Relaxed surfaces of Mg3Ag (P63/mmc)

Miller indices refer to the conventional cell with roughly a = 6.2 Å, c = 4.9 Å. A slab's termination, or an adsorbate's site, needn't be the most stable one. Unless it was free, the lattice is the bulk crystal's, which may come from another functional.

A (0001) slab (4 Ag and 12 Mg atoms), relaxed in RPBE:
16
Lattice="6.2599 0 0 -3.1299 5.4212 0 0 0 21.8395" pbc="T T F"
Mg 1.586 0.916 7.073
Mg 4.674 0.916 7.073
Mg 3.13 3.59 7.073
Ag 0 3.614 7.29
Mg 0 1.835 9.643
Mg -1.54 4.504 9.643
Mg 1.54 4.504 9.643
Ag 3.13 1.807 9.71
Ag 0 3.614 12.13
Mg 1.589 0.918 12.197
Mg 4.67 0.918 12.197
Mg 3.13 3.586 12.197
Ag 3.13 1.807 14.55
Mg 0 1.831 14.767
Mg -1.544 4.506 14.767
Mg 1.544 4.506 14.767

A (0001) slab with Cl added as an adsorbate (4 Ag, 1 Cl and 12 Mg atoms), relaxed in RPBE with the first 8 atoms held:
17
Lattice="6.2599 0 0 -3.1299 5.4212 0 0 0 21.8395" pbc="T T F"
Mg 1.586 0.916 5.823
Mg 4.674 0.916 5.823
Mg 3.13 3.59 5.823
Ag 0 3.614 6.04
Mg 0 1.835 8.393
Mg -1.54 4.504 8.393
Mg 1.54 4.504 8.393
Ag 3.13 1.807 8.46
Mg 1.586 0.916 10.86
Mg 4.673 0.915 10.86
Ag -0.001 3.613 10.917
Mg 3.13 3.588 10.86
Ag 3.129 1.805 13.154
Mg -0.001 1.779 13.444
Mg -1.59 4.53 13.443
Mg 1.587 4.53 13.443
Cl -0.001 3.612 15.249

A (0001) slab with Cl added as an adsorbate (4 Ag, 1 Cl and 12 Mg atoms), relaxed in RPBE with the first 8 atoms held:
17
Lattice="6.2599 0 0 -3.1299 5.4212 0 0 0 21.8395" pbc="T T F"
Mg 1.586 0.916 5.823
Mg 4.674 0.916 5.823
Mg 3.13 3.59 5.823
Ag 0 3.614 6.04
Mg 0 1.835 8.393
Mg -1.54 4.504 8.393
Mg 1.54 4.504 8.393
Ag 3.13 1.807 8.46
Ag 0 3.614 10.747
Mg 1.567 0.905 10.888
Mg 4.692 0.905 10.888
Mg 3.13 3.611 10.888
Ag 3.13 1.807 13.143
Mg 0 1.86 13.48
Mg -1.519 4.491 13.48
Mg 1.519 4.491 13.48
Cl 0 0 15.272

A (0001) slab with OH added as an adsorbate (4 Ag, 1 H, 12 Mg and 1 O atoms), relaxed in RPBE with the first 8 atoms held:
18
Lattice="6.2599 0 0 -3.1299 5.4212 0 0 0 21.8395" pbc="T T F"
Mg 1.586 0.916 5.823
Mg 4.674 0.916 5.823
Mg 3.13 3.59 5.823
Ag 0 3.614 6.04
Mg 0 1.835 8.393
Mg -1.54 4.504 8.393
Mg 1.54 4.504 8.393
Ag 3.13 1.807 8.46
Mg 1.584 0.914 10.889
Mg 4.676 0.914 10.889
Ag 0 3.614 10.859
Mg 3.13 3.592 10.889
Ag 3.13 1.806 13.187
Mg 0 1.793 13.486
Mg -1.577 4.524 13.486
Mg 1.577 4.524 13.486
O 0 3.614 14.527
H 0 3.615 15.499

A (0001) slab with OH added as an adsorbate (4 Ag, 1 H, 12 Mg and 1 O atoms), relaxed in RPBE with the first 8 atoms held:
18
Lattice="6.2599 0 0 -3.1299 5.4212 0 0 0 21.8395" pbc="T T F"
Mg 1.586 0.916 5.823
Mg 4.674 0.916 5.823
Mg 3.13 3.59 5.823
Ag 0 3.614 6.04
Mg 0 1.835 8.393
Mg -1.54 4.504 8.393
Mg 1.54 4.504 8.393
Ag 3.13 1.807 8.46
Ag 0 3.614 10.789
Mg 1.572 0.906 10.903
Mg 4.689 0.906 10.904
Mg 3.13 3.605 10.903
Ag 3.131 1.804 13.178
Mg 0.001 1.84 13.546
Mg -1.532 4.496 13.543
Mg 1.535 4.496 13.544
O 3.132 5.417 14.578
H -3.127 5.416 15.552
